Relaxed surfaces of RhTe2 (Pa-3)

Miller indices refer to the conventional cell with roughly a = 6.4 Å. A slab's termination, or an adsorbate's site, needn't be the most stable one. Unless it was free, the lattice is the bulk crystal's, which may come from another functional.

A (100) slab (8 Rh and 16 Te atoms), relaxed in r2SCAN+rVV10:
24
Lattice="6.4704 0 0 0 6.4704 0 0 0 25.7497" pbc="T T F"
Te 2.318 2.265 7.157
Te 0.918 5.5 7.157
Rh 0.068 3.204 8.183
Rh 3.167 6.439 8.183
Te 5.659 0.773 8.69
Te 4.047 4.008 8.69
Te 2.386 0.91 10.45
Te 0.849 4.145 10.45
Rh 0.004 0.077 11.274
Rh 3.231 3.312 11.274
Te 5.645 2.477 12.078
Te 4.06 5.712 12.078
Te 2.41 2.477 13.671
Te 0.825 5.712 13.671
Rh 3.239 0.077 14.476
Rh 6.466 3.312 14.476
Te 5.621 0.91 15.299
Te 4.084 4.145 15.299
Te 2.424 0.773 17.059
Te 0.811 4.008 17.059
Rh 3.303 3.204 17.566
Rh 6.403 6.439 17.566
Te 5.553 2.265 18.592
Te 4.153 5.5 18.592

A (110) slab (12 Rh and 24 Te atoms), relaxed in r2SCAN+rVV10:
36
Lattice="6.4704 0 0 0 9.1505 0 0 0 27.9434" pbc="T T F"
Te 6.152 6.879 7.216
Te 2.445 5.74 8.222
Te 4.191 3.423 8.304
Rh 0.068 4.608 8.553
Rh 6.345 9.045 8.554
Te 0.948 2.215 9.131
Te 3.879 9.14 9.21
Rh 3.248 2.261 10.567
Te 5.556 5.705 10.596
Rh 3.16 6.869 10.582
Te 0.783 8.041 10.629
Te 5.665 2.264 11.636
Te 2.338 4.551 11.611
Te 2.352 1.165 12.806
Rh 6.396 4.555 12.841
Te 4.013 7.986 12.823
Rh 6.407 0.019 12.877
Te 3.994 4.581 13.977
Te 0.759 6.857 13.966
Te 5.588 1.123 15.138
Rh 3.172 2.268 15.067
Te 0.778 3.452 15.121
Rh 3.161 6.883 15.103
Te 2.43 0.023 16.308
Te 5.573 6.888 16.333
Te 4.018 3.397 17.314
Te 2.321 5.733 17.347
Rh 0.013 0.027 17.377
Rh 6.395 4.569 17.361
Te 0.644 2.298 18.733
Te 4.183 0.072 18.812
Rh 3.11 2.393 19.39
Rh 3.303 6.83 19.391
Te 0.956 8.015 19.64
Te 5.68 5.698 19.721
Te 2.917 4.559 20.727

A (210) slab (16 Rh and 32 Te atoms), relaxed in r2SCAN+rVV10:
48
Lattice="6.4704 0 0 0 14.4682 0 0 0 26.6767" pbc="T T F"
Te 4.22 1.692 7.32
Te 6.193 5.361 7.319
Te 0.985 0.319 7.872
Rh 0.111 2.789 7.885
Te 2.478 3.958 7.891
Rh 3.259 0.066 9.168
Rh 6.341 7.031 9.237
Te 3.856 6.92 9.879
Te 4.13 10.422 10.029
Te 5.685 13.999 9.987
Te 5.549 3.218 10.148
Rh 3.145 4.317 10.502
Te 0.844 9.06 10.589
Rh 6.419 11.534 10.623
Te 2.405 12.56 10.723
Te 2.313 1.818 10.798
Te 0.762 5.421 10.904
Rh 6.37 1.428 11.905
Rh 3.206 8.683 11.88
Te 5.632 8.337 12.942
Te 3.969 1.075 12.999
Te 3.987 4.712 12.981
Te 5.577 11.887 13.029
Rh 3.152 12.992 13.303
Rh 6.387 5.816 13.374
Te 2.342 6.922 13.648
Te 0.734 3.266 13.678
Te 2.397 10.472 13.734
Te 0.752 14.097 13.696
Rh 3.134 2.912 14.772
Rh 6.441 10.126 14.797
Te 3.997 13.387 15.773
Te 5.548 2.522 15.879
Te 5.641 6.248 15.953
Rh 3.184 7.274 16.054
Te 4.079 9.749 16.087
Rh 6.38 0.023 16.175
Te 2.314 1.123 16.528
Te 0.895 8.387 16.648
Te 2.449 4.809 16.69
Te 0.621 11.889 16.798
Rh 3.106 11.777 17.439
Rh 0.024 4.275 17.509
Te 5.713 0.383 18.786
Rh 3.347 1.552 18.791
Te 4.22 4.021 18.804
Te 0.985 2.648 19.357
Te 2.957 13.447 19.357

A (201) slab (16 Rh and 32 Te atoms), relaxed in r2SCAN+rVV10:
48
Lattice="6.4704 0 0 0 14.4682 0 0 0 25.2299" pbc="T T F"
Te 5.975 4.728 7.196
Te 0.938 1.109 7.299
Te 0.979 9.509 7.79
Rh 6.395 7.152 7.893
Te 5.559 13.453 7.917
Rh 3.21 0.031 7.991
Te 3.903 7.579 8.417
Te 2.447 4.156 8.51
Rh 0.125 2.925 9.087
Rh 3.188 10.03 9.182
Te 2.304 12.496 9.242
Te 4.106 1.961 9.312
Te 5.645 10.462 9.937
Te 0.799 6.895 10.182
Rh 6.421 12.994 10.43
Rh 3.189 5.83 10.455
Te 0.848 1.062 10.791
Te 5.632 4.674 10.852
Te 4 13.356 11.482
Te 2.349 9.779 11.574
Rh 3.258 1.451 11.853
Rh 6.42 8.708 11.917
Te 2.41 3.985 12.208
Te 4.019 7.58 12.27
Te 5.645 1.802 13.022
Te 0.784 12.676 12.96
Rh 3.185 11.548 13.313
Rh 0.023 4.336 13.377
Te 0.765 6.899 13.748
Te 5.584 10.476 13.656
Te 2.397 1.113 14.378
Te 4.083 4.725 14.439
Rh 3.186 7.262 14.8
Rh 6.424 14.425 14.775
Te 4.035 13.361 15.048
Te 2.409 9.794 15.293
Te 0.871 3.826 15.918
Te 5.539 7.759 15.987
Rh 6.423 10.226 16.048
Rh 3.36 2.862 16.143
Te 5.682 1.631 16.72
Te 0.668 12.676 16.812
Rh 6.445 5.756 17.239
Te 2.323 6.803 17.312
Rh 3.16 13.104 17.337
Te 4.215 10.747 17.44
Te 4.173 4.678 17.931
Te 2.74 1.06 18.034
